Relaxed structures: Fm-3m Cu(110) on Pm-3n V3Sb(110)

4 cells of Cu(110) on 1 of V3Sb(110), with [1-10] along [001]; the film is strained by −3.0% and −3.0% in the plane and +3.1% along its normal. The learned potential PET-MAD placed the film on the substrate, for up to three pairs of terminations. DFT then relaxed up to 6 Å on each side of the interface, with the rest of the substrate held and the rest of the film rigid, and the same atoms of each slab alone.

The interface (40 Cu, 8 Sb and 24 V atoms), relaxed in r2SCAN+rVV10:
72
Lattice="4.8986 0 0 0 6.9276 0 0 0 40.32" pbc="T T F"
Sb 0 0.012 7.232
Sb 2.449 3.448 7.237
V 4.897 4.29 8.145
V 2.447 6.103 8.148
V 1.224 1.73 9.029
V 3.676 1.73 9.029
V 2.448 4.378 9.81
V 4.897 6.014 9.806
Sb 0 3.466 10.724
Sb 2.449 6.926 10.725
V 0 0.877 11.56
V 2.449 2.588 11.561
V 1.225 5.196 12.429
V 3.674 5.196 12.429
V 2.449 0.866 13.295
V 0 2.598 13.295
Sb 0 0 14.161
Sb 2.449 3.464 14.161
V 0 4.339 15.035
V 2.449 6.044 15.028
V 1.221 1.74 15.875
V 3.676 1.739 15.875
V 4.898 6.047 16.75
V 2.449 4.335 16.753
Sb 2.449 0.019 17.575
Sb 4.898 3.446 17.615
V 4.898 0.885 18.536
V 2.449 2.572 18.567
V 1.263 5.193 19.285
V 3.633 5.192 19.285
V 2.447 0.839 20.146
V 4.898 2.531 20.203
Cu 4.897 0.058 20.901
Cu 2.448 3.346 21.023
Cu 4.896 4.726 21.372
Cu 2.448 5.798 21.674
Cu 1.247 1.423 22.432
Cu 3.647 1.425 22.432
Cu 1.253 3.987 23.143
Cu 3.64 3.989 23.144
Cu 4.894 6.289 23.486
Cu 2.444 5.984 24.09
Cu 2.445 2.287 24.404
Cu 4.895 2.301 24.372
Cu 1.198 0.537 25.519
Cu 3.69 0.537 25.519
Cu 1.213 4.225 25.529
Cu 3.672 4.224 25.53
Cu 2.442 2.388 26.849
Cu 4.892 2.393 26.839
Cu 4.892 5.849 26.904
Cu 2.443 5.86 26.882
Cu 1.218 0.661 28.162
Cu 3.667 0.661 28.162
Cu 1.218 4.125 28.162
Cu 3.667 4.125 28.162
Cu 2.443 2.393 29.436
Cu 4.892 2.393 29.436
Cu 2.443 5.857 29.436
Cu 4.892 5.857 29.436
Cu 1.221 0.661 30.71
Cu 3.671 0.661 30.71
Cu 1.221 4.125 30.71
Cu 3.671 4.125 30.71
Cu 2.446 2.392 32.025
Cu 4.895 2.392 32.025
Cu 2.446 5.856 32.025
Cu 4.895 5.856 32.025
Cu 1.221 0.66 33.223
Cu 3.67 0.66 33.223
Cu 1.221 4.124 33.223
Cu 3.67 4.124 33.223

The strained slab of Fm-3m Cu(110) alone (40 Cu atoms), relaxed in r2SCAN+rVV10:
40
Lattice="4.8986 0 0 0 6.9276 0 0 0 25.6" pbc="T T F"
Cu 2.434 2.415 7.006
Cu 4.884 2.415 7.006
Cu 2.434 5.878 7.006
Cu 4.884 5.878 7.006
Cu 1.21 0.683 8.213
Cu 3.659 0.683 8.213
Cu 1.21 4.147 8.213
Cu 3.659 4.147 8.213
Cu 2.434 2.415 9.53
Cu 4.883 2.415 9.53
Cu 2.434 5.878 9.53
Cu 4.883 5.878 9.53
Cu 1.209 0.683 10.817
Cu 3.658 0.683 10.817
Cu 1.209 4.147 10.817
Cu 3.658 4.147 10.817
Cu 2.433 2.415 12.142
Cu 4.883 2.415 12.142
Cu 2.433 5.879 12.142
Cu 4.883 5.879 12.142
Cu 1.208 0.683 13.44
Cu 3.658 0.683 13.44
Cu 1.208 4.147 13.44
Cu 3.658 4.147 13.44
Cu 2.433 2.415 14.714
Cu 4.883 2.415 14.714
Cu 2.433 5.879 14.714
Cu 4.883 5.879 14.714
Cu 1.212 0.683 15.988
Cu 3.661 0.683 15.988
Cu 1.212 4.147 15.988
Cu 3.661 4.147 15.988
Cu 2.436 2.414 17.303
Cu 4.885 2.414 17.303
Cu 2.436 5.878 17.303
Cu 4.885 5.878 17.303
Cu 1.211 0.682 18.502
Cu 3.661 0.682 18.502
Cu 1.211 4.146 18.502
Cu 3.661 4.146 18.502

The interface (40 Cu, 8 Sb and 24 V atoms), relaxed in r2SCAN+rVV10:
72
Lattice="4.8986 0 0 0 6.9276 0 0 0 40.32" pbc="T T F"
Sb 0.008 0.049 6.973
V 0.011 4.35 8.029
V 2.455 6.207 7.983
V 1.218 1.722 8.879
V 3.683 1.723 8.874
V 2.447 4.355 9.458
V 0.001 6.014 9.564
Sb 4.898 3.487 10.546
Sb 2.452 6.896 10.555
V 2.449 2.59 11.339
V 0.003 0.889 11.372
V 1.221 5.192 12.26
V 3.682 5.191 12.261
V 2.449 0.866 13.095
V 0 2.598 13.095
Sb 0 0 13.961
Sb 2.449 3.464 13.961
V 0 4.33 14.826
V 2.449 6.062 14.826
V 1.225 1.746 15.684
V 3.675 1.746 15.684
V 0.001 6.043 16.548
V 2.456 4.322 16.551
Sb 0.011 3.459 17.431
Sb 2.455 6.918 17.358
V 2.461 2.545 18.276
V 0 0.877 18.382
V 3.686 5.217 19.115
V 1.217 5.257 19.125
V 2.392 0.76 19.886
V 4.806 2.587 20.028
Cu 0.003 0.09 20.846
Sb 2.351 3.374 20.815
Cu 2.647 5.804 21.413
Cu 0.203 4.794 21.695
Cu 3.163 1.327 22.138
Cu 1.369 3.072 23.189
Cu 3.842 3.308 23.211
Cu 1.397 6.716 23.178
Cu 3.939 6.455 23.308
Cu 0.121 1.44 24.475
Cu 2.616 1.417 24.543
Cu 0.221 4.85 24.521
Cu 2.592 4.887 24.527
Cu 1.39 3.128 25.797
Cu 3.834 3.158 25.796
Cu 1.372 6.632 25.784
Cu 3.836 6.604 25.811
Cu 0.157 1.417 27.113
Cu 2.612 1.414 27.127
Cu 0.163 4.879 27.115
Cu 2.604 4.886 27.115
Cu 1.384 3.148 28.415
Cu 3.833 3.148 28.415
Cu 1.384 6.612 28.415
Cu 3.833 6.612 28.415
Cu 0.16 1.416 29.689
Cu 2.609 1.416 29.689
Cu 0.16 4.88 29.689
Cu 2.609 4.88 29.689
Cu 1.388 3.148 30.963
Cu 3.837 3.148 30.963
Cu 1.388 6.612 30.963
Cu 3.837 6.612 30.963
Cu 0.162 1.415 32.277
Cu 2.612 1.415 32.277
Cu 0.162 4.879 32.277
Cu 2.612 4.879 32.277
Cu 1.387 3.147 33.476
Cu 3.836 3.147 33.476
Cu 1.387 6.611 33.476
Cu 3.836 6.611 33.476

The slab of Pm-3n V3Sb(110) alone (8 Sb and 24 V atoms), relaxed in r2SCAN+rVV10:
32
Lattice="4.8986 0 0 0 6.9276 0 0 0 28" pbc="T T F"
Sb 0.008 0.049 7.012
V 2.455 6.207 8.021
V 0.011 4.35 8.067
V 1.218 1.722 8.918
V 3.683 1.723 8.913
V 2.447 4.355 9.496
V 0.001 6.014 9.603
Sb 4.898 3.487 10.585
Sb 2.452 6.896 10.594
V 0.003 0.889 11.411
V 2.449 2.59 11.378
V 1.221 5.192 12.298
V 3.682 5.191 12.299
V 2.449 0.866 13.133
V 0 2.598 13.133
Sb 0 0 13.999
Sb 2.449 3.464 13.999
V 0 4.33 14.865
V 2.449 6.062 14.865
V 1.228 1.733 15.714
V 3.67 1.734 15.715
V 2.452 4.369 16.576
V 4.897 6.053 16.593
Sb 2.445 0.028 17.427
Sb 0.001 3.44 17.406
V 2.45 2.553 18.44
V 4.893 0.92 18.534
V 1.206 5.203 19.105
V 3.697 5.206 19.1
V 2.504 0.929 19.955
V 0.025 2.89 19.997
Sb 2.473 3.593 21.016
